Relaxed crystal structures

RuVO5 (P4/nmm), relaxed in r2SCAN+rVV10:
{"group": "P4/nmm", "origin": 2, "cell": {"a": 6.526, "c": 4.143}, "sites": [["Ru", "2a", 0.75, 0.25, 0], ["V", "2c", 0.25, 0.25, 0.3344], ["O", "2c", 0.25, 0.25, 0.7263], ["O", "8i", 0.25, 0.5324, 0.2581]]}

RuVO5 (C2/c), relaxed in r2SCAN+rVV10:
{"group": "C2/c", "cell": {"a": 6.967, "b": 8.455, "c": 7.147, "beta": 113.66}, "sites": [["Ru", "4b", 0, 0.5, 0], ["V", "4e", 0, 0.1631, 0.25], ["O", "8f", 0.205, 0.0489, 0.4056], ["O", "8f", 0.0734, 0.2844, 0.1004], ["O", "4e", 0, 0.5563, 0.25]]}

RuVO5 (Cc), relaxed in r2SCAN+rVV10:
{"group": "Cc", "cell": {"a": 12.119, "b": 4.64, "c": 5.244, "beta": 102.5}, "sites": [["Ru", "4a", 0.14, 0.2531, 0.27], ["V", "4a", 0.8594, 0.238, 0.2356], ["O", "4a", 0.9929, 0.0965, 0.2337], ["O", "4a", 0.1005, 0.4334, -0.0458], ["O", "4a", 0.8887, 0.447, 0.4958], ["O", "4a", 0.2954, 0.4298, 0.352], ["O", "4a", 0.7014, 0.4187, 0.1191]]}

RuVO5 (P21/c), relaxed in r2SCAN+rVV10:
{"group": "P2_1/n", "cell": {"a": 12.155, "b": 4.672, "c": 5.225, "beta": 102.43}, "sites": [["Ru", "4e", 0.1484, 0.254, 0.2822], ["V", "4e", 0.8666, 0.2355, 0.2436], ["O", "4e", 0.9983, 0.1031, 0.2467], ["O", "4e", 0.1079, 0.4459, -0.0231], ["O", "4e", 0.8954, 0.4326, 0.5207], ["O", "4e", 0.2981, 0.4184, 0.3729], ["O", "4e", 0.7025, 0.4339, 0.1387]]}

RuVO5 (P2/c), relaxed in r2SCAN+rVV10:
{"group": "P2/c", "cell": {"a": 12.027, "b": 4.665, "c": 5.253, "beta": 103.39}, "sites": [["Ru", "4g", 0.1426, 0.2538, 0.2871], ["V", "4g", 0.3617, 0.7408, 0.264], ["O", "2e", 0, 0.0802, 0.25], ["O", "2f", 0.5, 0.6152, 0.25], ["O", "4g", 0.1021, 0.4309, -0.0359], ["O", "4g", 0.3916, 0.9365, 0.5281], ["O", "4g", 0.3013, 0.4297, 0.3715], ["O", "4g", 0.2066, 0.9151, 0.138]]}

RuVO5 (P4/n), relaxed in r2SCAN+rVV10:
{"group": "P4/n", "origin": 2, "cell": {"a": 6.592, "c": 3.725}, "sites": [["Ru", "2c", 0.25, 0.25, 0.2545], ["V", "2b", 0.25, 0.75, 0.5], ["O", "2c", 0.25, 0.25, 0.754], ["O", "8g", 0.3063, 0.5393, 0.2506]]}

RuVO5 (Pnma), relaxed in r2SCAN+rVV10:
{"group": "Pnma", "cell": {"a": 7.232, "b": 6.671, "c": 7.595}, "sites": [["Ru", "4c", 0.121, 0.25, 0.2575], ["V", "4c", 0.8763, 0.25, 0.8667], ["O", "4c", 0.6821, 0.25, -0.0046], ["O", "4c", 0.0609, 0.25, 1.0057], ["O", "8d", 0.121, 0.5404, 0.2617], ["O", "4c", 0.3688, 0.25, 0.1996]]}

RuVO5 (Pmm2), relaxed in r2SCAN+rVV10:
{"group": "Pmm2", "cell": {"a": 12.007, "b": 3.73, "c": 3.776}, "sites": [["Ru", "2e", 0.1523, 0, 0], ["V", "2f", 0.3546, 0.5, 0.1185], ["O", "1a", 0, 0, 0.0332], ["O", "2e", 0.1541, 0, 0.5216], ["O", "2e", 0.3233, 0, 0.0349], ["O", "1d", 0.5, 0.5, 1.0365], ["O", "2f", 0.3525, 0.5, 0.541], ["O", "2f", 0.19, 0.5, 0.0406]]}

RuVO5 (P-1), relaxed in r2SCAN+rVV10:
{"group": "P-1", "cell": {"a": 6.466, "b": 9.339, "c": 5.257, "alpha": 89.79, "beta": 102.47, "gamma": 68.75}, "sites": [["Ru", "2i", 0.29, 0.8063, 0.2797], ["Ru", "2i", 0.2776, 0.0535, 0.7726], ["V", "2i", 0.26, 0.3027, 0.2466], ["V", "2i", 0.3015, 0.5503, 0.7499], ["O", "2i", 0.004, 0.7903, 0.2537], ["O", "2i", 0.2055, 0.914, 0.9581], ["O", "2i", 0.1987, 0.9848, 0.4546], ["O", "2i", 0.5996, 0.8117, 0.3732], ["O", "2i", 0.6031, 0.8878, 0.8663], ["O", "2i", -0.0078, 0.3091, 0.245], ["O", "2i", 0.2152, 0.4145, 0.9846], ["O", "2i", 0.2226, 0.4754, 0.4821], ["O", "2i", 0.5939, 0.3135, 0.3649], ["O", "2i", 0.5848, 0.3938, 0.8651]]}

RuVO5 (Pbcm), relaxed in r2SCAN+rVV10:
{"group": "Pbcm", "cell": {"a": 4.665, "b": 5.246, "c": 23.542}, "sites": [["Ru", "8e", 0.2534, 0.2116, 0.0709], ["V", "8e", 0.7404, 0.0711, 0.18], ["O", "4c", 0.08, 0.25, 0], ["O", "4d", 0.6185, -0.0008, 0.25], ["O", "8e", 0.4307, 0.9099, 0.0509], ["O", "8e", 0.9383, 0.3193, 0.1943], ["O", "8e", 0.4296, 0.2125, 0.1501], ["O", "8e", 0.9152, 0.0292, 0.1025]]}
